Relaxed point defects in Cd2ZnSe2S (Cmc21)

Each is one defect in a periodic cell, named by the atoms that it adds and removes. Nearby atoms may have rearranged, and its site needn't be the most stable one. Unless it was free, the lattice is the bulk crystal's, which may come from another functional.

One interstitial Mg atom (Cd24MgS12Se24Zn12), relaxed in r2SCAN+rVV10 with the lattice free:
73
Lattice="-12.5479 -0.0024 -0.0004 0.0004 0.0055 13.4666 -18.8204 10.7775 -20.1961" pbc="T T T"
Cd -16.825 9.343 -16.942
Zn -25.091 9.753 -16.912
Cd -20.793 9.553 -16.817
Zn -18.8 8.275 -13.591
Cd -27.055 8.487 -13.468
Cd -23.073 8.482 -13.442
Se -20.743 9.504 -12.732
Se -16.843 9.484 -12.716
S -25.067 9.768 -12.532
Zn -18.74 6.199 -10.257
Cd -14.62 6.003 -10.175
Zn -25.066 9.746 -10.191
Cd -10.542 6.004 -10.109
Cd -20.806 9.552 -10.084
Cd -16.805 9.593 -10.053
Se -27.029 8.519 -9.397
Se -23.123 8.513 -9.331
S -18.798 8.271 -9.204
Zn -18.821 8.245 -6.866
Zn -12.568 4.707 -6.766
Cd -27.024 8.46 -6.758
Mg -20.776 4.876 -6.674
Cd -16.824 4.879 -6.712
Cd -23.072 8.501 -6.666
Se -16.837 9.453 -6.101
Se -14.506 5.934 -5.985
Se -10.541 5.961 -5.95
Se -20.731 9.525 -5.998
S -18.863 6.144 -5.831
S -25.084 9.784 -5.789
Zn -18.853 6.102 -3.475
Cd -4.269 2.345 -3.367
Zn -12.557 2.545 -3.423
Cd -8.233 2.34 -3.281
Cd -14.513 5.932 -3.328
Cd -10.552 5.995 -3.305
Se -16.864 4.896 -2.684
Se -20.79 4.895 -2.607
Se -27.023 8.479 -2.644
Se -23.126 8.545 -2.615
S -18.839 8.197 -2.46
S -12.525 4.649 -2.422
Zn -6.247 1.098 -0.069
Zn -12.534 4.685 -0.083
Cd -14.539 1.287 0.031
Cd -20.791 4.884 0.039
Cd -16.814 4.858 -0.043
Cd -10.55 1.253 0.054
Se -8.222 2.331 0.734
Se -14.505 5.935 0.663
Se -10.577 5.931 0.729
Se -4.306 2.341 0.758
S -12.537 2.586 0.925
S -18.776 6.184 0.881
Zn -12.57 2.522 3.26
Cd -8.289 2.349 3.372
Cd -4.295 2.369 3.409
Se -10.628 1.094 3.985
Se -14.515 1.314 4.111
Se -16.865 4.917 4.107
Se -20.668 4.983 4.097
S -12.652 4.705 4.239
S -6.295 1.073 4.315
Cd -10.352 3.616 5.353
Zn -6.249 1.101 6.67
Cd -10.506 1.219 6.817
Cd -14.518 1.275 6.763
Se -4.285 2.335 7.454
Se -8.145 2.358 7.55
S -12.563 2.573 7.714
Se -14.506 1.31 10.856
Se -10.583 1.341 10.865
S -6.232 1.049 11.06
